Relaxed surfaces of IrYH6 (R-3m)

Miller indices refer to the conventional cell with roughly a = 6.2 Å, c = 5.7 Å. A slab's termination, or an adsorbate's site, needn't be the most stable one. Unless it was free, the lattice is the bulk crystal's, which may come from another functional.

A (11-20) slab (24 H, 4 Ir and 4 Y atoms), relaxed in r2SCAN:
32
Lattice="4.1533 0 0 -1.3574 5.198 0 0 0 27.1021" pbc="T T F"
H 2.501 2.043 7.567
H 0.295 3.155 7.567
H 0.063 1.106 8.619
H 2.733 4.092 8.619
Ir -0.679 2.599 8.748
Y 2.077 0 8.998
H 2.41 1.996 9.946
H 0.385 3.202 9.946
H 1.047 0.61 10.814
H 1.749 4.588 10.814
Y 1.398 2.599 11.887
Ir 0 0 11.956
H 3.451 1.504 11.986
H -0.655 3.694 11.986
H 1.044 0.556 13.107
H 1.752 4.642 13.107
H 2.431 2.043 13.995
H 0.365 3.155 13.995
H 0.023 1.095 15.116
Ir -0.679 2.599 15.146
H 2.772 4.103 15.116
Y 2.077 0 15.215
H 2.428 1.989 16.288
H 0.368 3.209 16.288
H 1.064 0.603 17.156
H 1.732 4.595 17.156
Y 1.398 2.599 18.104
Ir 0 0 18.354
H 3.412 1.493 18.483
H -0.616 3.705 18.483
H 0.974 0.556 19.535
H 1.822 4.642 19.535

A (10-10) slab (36 H, 6 Ir and 6 Y atoms), relaxed in r2SCAN with the first 22 atoms held:
48
Lattice="5.9022 0 0 0 6.3355 0 0 0 27.099" pbc="T T F"
H 2.968 3.168 11.308
H 4.935 1.149 11.47
H 4.935 5.186 11.47
H 0.967 2.018 11.971
H 0.967 4.317 11.971
H 2.934 0 12.133
Ir 1.967 3.168 12.635
Y 4.919 3.168 12.635
H 1.001 0 13.137
H 2.968 2.018 13.299
H 2.968 4.317 13.299
H 4.902 1.149 13.8
H 4.902 5.186 13.8
H 0.967 3.168 13.962
Ir 0 0 14.464
Y 2.951 0 14.464
H 4.935 3.168 14.966
H 1.001 1.149 15.128
H 1.001 5.186 15.128
H 2.934 2.018 15.629
H 2.934 4.317 15.629
H 4.902 0 15.791
H 1.098 3.168 7.549
H 5.131 2.055 8.201
H 5.131 4.28 8.201
Ir 0.198 3.168 8.912
Y 3.168 3.168 9.213
H 4.913 0 9.457
H 1.215 1.904 9.46
H 1.215 4.432 9.46
H 2.976 1.089 9.993
H 2.976 5.246 9.993
H 5.093 3.168 10.317
Y 0.974 0 10.833
Ir 3.958 0 10.769
Y 0.993 3.168 16.266
Ir 3.911 3.168 16.33
H 2.777 0 16.782
H 4.894 2.078 17.106
H 4.894 4.257 17.106
H 0.753 1.264 17.639
H 2.957 3.168 17.642
H 0.753 5.072 17.639
Y 4.702 0 17.886
Ir 1.77 0 18.187
H 2.738 1.113 18.898
H 2.738 5.223 18.898
H 0.869 0 19.55
